Relaxed structures from a DFT study of MoO2Cl2 adsorbed on Si(111), with one H on each top Si atom

They can include metastable forms and reference structures, such as a clean host or a free molecule. Learned potentials proposed many of the starting structures, and made any amorphous part.

A slab (Cl2H18MoO2Si54), relaxed in r2SCAN+rVV10 with the first 27 atoms held:
77
Lattice="11.531 0 0 -5.7655 9.9862 0 0 0 31" pbc="T T F"
H 1.922 1.11 5
H 5.766 1.11 5
H 9.609 1.11 5
H 0 4.438 5
H 3.844 4.438 5
H 7.687 4.438 5
H -1.922 7.767 5
H 1.922 7.767 5
H 5.766 7.767 5
Si 1.922 1.11 6.496
Si 5.766 1.11 6.496
Si 9.609 1.11 6.496
Si 0 4.438 6.496
Si 3.844 4.438 6.496
Si 7.687 4.438 6.496
Si -1.922 7.767 6.496
Si 1.922 7.767 6.496
Si 5.766 7.767 6.496
Si 0 0 7.28
Si 3.844 0 7.28
Si 7.687 0 7.28
Si -1.922 3.329 7.28
Si 1.922 3.329 7.28
Si 5.766 3.329 7.28
Si -3.844 6.657 7.28
Si 0 6.657 7.28
Si 3.844 6.657 7.28
Si -1.922 3.329 9.629
Si 1.923 3.328 9.627
Si 5.768 3.327 9.627
Si -3.843 6.657 9.63
Si 0 6.657 9.629
Si 3.844 6.659 9.631
Si -1.919 9.985 9.627
Si 1.924 9.985 9.631
Si 5.764 9.985 9.631
Si 0.001 2.219 10.412
Si 3.846 2.218 10.409
Si 7.689 2.218 10.418
Si -1.921 5.547 10.417
Si 1.922 5.547 10.412
Si 5.766 5.544 10.413
Si -3.84 8.878 10.412
Si 0.002 8.876 10.418
Si 3.845 8.876 10.428
Si 0 2.22 12.762
Si 3.848 2.216 12.756
Si 7.691 2.217 12.77
Si -1.921 5.547 12.769
Si 1.921 5.548 12.762
Si 5.766 5.535 12.764
Si -3.833 8.882 12.764
Si 0.004 8.875 12.77
Si 3.839 8.879 12.787
Si 1.925 1.117 13.521
Si 5.767 1.109 13.53
Si 9.615 1.115 13.541
Si 0.002 4.437 13.528
Si 3.838 4.432 13.522
Si 7.691 4.435 13.533
Si -1.918 7.766 13.533
Si 1.92 7.76 13.541
Si 5.776 7.761 13.494
H 1.932 1.135 15.015
H 5.76 1.113 15.026
H 9.62 1.137 15.034
H 0.007 4.435 15.024
H 3.826 4.417 15.015
H 7.688 4.439 15.028
H 1.903 7.744 15.034
H 5.819 7.736 14.99
H -1.922 7.766 15.028
O 3.977 8.8 16.65
Cl 5.273 5.871 17.254
Cl -4.369 9.142 17.253
Mo 5.189 8.1 17.578
O 4.753 8.353 19.175

A slab (Cl2H18MoO2Si54), relaxed in r2SCAN+rVV10 with the first 27 atoms held:
77
Lattice="11.531 0 0 -5.7655 9.9862 0 0 0 31" pbc="T T F"
H 1.922 1.11 5
H 5.766 1.11 5
H 9.609 1.11 5
H 0 4.438 5
H 3.844 4.438 5
H 7.687 4.438 5
H -1.922 7.767 5
H 1.922 7.767 5
H 5.766 7.767 5
Si 1.922 1.11 6.496
Si 5.766 1.11 6.496
Si 9.609 1.11 6.496
Si 0 4.438 6.496
Si 3.844 4.438 6.496
Si 7.687 4.438 6.496
Si -1.922 7.767 6.496
Si 1.922 7.767 6.496
Si 5.766 7.767 6.496
Si 0 0 7.28
Si 3.844 0 7.28
Si 7.687 0 7.28
Si -1.922 3.329 7.28
Si 1.922 3.329 7.28
Si 5.766 3.329 7.28
Si -3.844 6.657 7.28
Si 0 6.657 7.28
Si 3.844 6.657 7.28
Si 0 0 9.632
Si 3.842 0.001 9.628
Si 7.689 0.001 9.628
Si -1.919 3.328 9.63
Si 1.92 3.328 9.63
Si 5.766 3.327 9.625
Si -3.842 6.658 9.63
Si 0 6.657 9.629
Si 3.843 6.658 9.63
Si 0.001 2.217 10.426
Si 3.845 2.22 10.412
Si 7.688 2.22 10.412
Si -1.92 5.546 10.417
Si 1.922 5.546 10.416
Si 5.766 5.545 10.407
Si -3.842 8.877 10.422
Si 0.001 8.878 10.407
Si 3.844 8.877 10.422
Si 0.001 2.215 12.783
Si 3.845 2.22 12.762
Si 7.688 2.22 12.761
Si -1.919 5.546 12.768
Si 1.921 5.546 12.768
Si 5.767 5.538 12.754
Si -3.835 8.88 12.777
Si 0.001 8.88 12.754
Si 3.837 8.88 12.778
Si 1.931 1.113 13.541
Si 5.767 1.111 13.524
Si 9.603 1.113 13.541
Si 0.002 4.436 13.536
Si 3.845 4.438 13.528
Si 7.689 4.438 13.528
Si -1.91 7.766 13.526
Si 1.914 7.766 13.526
Si 5.767 7.758 13.5
H 1.964 1.124 15.033
H 5.767 1.105 15.019
H 9.57 1.125 15.033
H 0.002 4.445 15.031
H 3.853 4.439 15.024
H 7.681 4.439 15.024
H 5.768 7.704 14.996
H -1.884 7.771 15.02
H 1.887 7.771 15.02
O 5.763 9.983 16.532
Cl 3.88 7.448 17.314
Cl -3.871 7.459 17.315
Mo 5.766 8.655 17.559
O 5.764 9.273 19.115

A slab (Cl2H18MoO2Si54), relaxed in r2SCAN+rVV10 with the first 27 atoms held:
77
Lattice="11.531 0 0 -5.7655 9.9862 0 0 0 31" pbc="T T F"
H 1.922 1.11 5
H 5.766 1.11 5
H 9.609 1.11 5
H 0 4.438 5
H 3.844 4.438 5
H 7.687 4.438 5
H -1.922 7.767 5
H 1.922 7.767 5
H 5.766 7.767 5
Si 1.922 1.11 6.496
Si 5.766 1.11 6.496
Si 9.609 1.11 6.496
Si 0 4.438 6.496
Si 3.844 4.438 6.496
Si 7.687 4.438 6.496
Si -1.922 7.767 6.496
Si 1.922 7.767 6.496
Si 5.766 7.767 6.496
Si 0 0 7.28
Si 3.844 0 7.28
Si 7.687 0 7.28
Si -1.922 3.329 7.28
Si 1.922 3.329 7.28
Si 5.766 3.329 7.28
Si -3.844 6.657 7.28
Si 0 6.657 7.28
Si 3.844 6.657 7.28
Si 7.685 0.003 9.627
Si 11.528 0.001 9.633
Si -1.917 3.327 9.626
Si 1.919 3.331 9.628
Si 5.762 3.307 9.624
Si -3.833 6.66 9.633
Si 0.005 6.673 9.616
Si 3.867 6.652 9.644
Si -1.937 9.985 9.63
Si 0.001 2.219 10.422
Si 3.834 2.215 10.421
Si 7.69 2.225 10.416
Si -1.906 5.547 10.393
Si 5.806 5.509 10.431
Si 1.923 5.559 10.387
Si -3.856 8.873 10.439
Si -0.008 8.89 10.409
Si 3.839 8.881 10.421
Si -1.837 5.554 12.727
Si 1.897 5.598 12.72
Si -0.003 2.225 12.774
Si 3.816 2.216 12.773
Si 7.651 2.232 12.765
Si 5.556 5.688 12.773
Si -3.866 8.85 12.8
Si -0.037 8.906 12.755
Si 3.759 8.958 12.769
Si 9.579 1.161 13.539
Si 0.051 4.45 13.515
Si 3.737 4.439 13.51
Si -1.922 7.754 13.543
Si 1.874 7.799 13.538
Si 5.652 7.868 13.534
Si 1.903 1.091 13.551
Si 5.739 1.129 13.561
Si 8.091 4.267 13.799
O 6.757 5.286 13.936
H 1.907 1.109 15.044
H 9.572 1.144 15.031
H 0.043 4.484 15.007
H 3.71 4.492 15
H -1.854 7.745 15.03
H 1.867 7.78 15.028
H 5.749 1.111 15.051
H 8.591 3.997 15.167
H 5.345 8.035 15.187
Mo 6.088 6.475 15.698
O -4.095 7.243 16.265
Cl 6.108 4.309 16.63
Cl 4.162 6.825 16.977
